Relaxed surfaces of SeBi (P-3m1)

Miller indices refer to the conventional cell with roughly a = 4.2 Å, c = 22.8 Å. A slab's termination, or an adsorbate's site, needn't be the most stable one. Unless it was free, the lattice is the bulk crystal's, which may come from another functional.

A (0001) slab (6 Bi and 6 Se atoms), relaxed in r2SCAN+rVV10:
12
Lattice="4.2107 0 0 -2.1053 3.6465 0 0 0 35.1995" pbc="T T F"
Se 0 2.431 7.232
Bi 0 0 8.735
Se 2.105 1.216 10.653
Bi 0 2.431 12.522
Se 0 0 14.067
Bi 2.105 1.216 16.72
Bi 0 2.431 18.479
Se 0 0 21.133
Bi 2.105 1.216 22.677
Se 0 2.431 24.547
Bi 0 0 26.464
Se 2.105 1.216 27.968
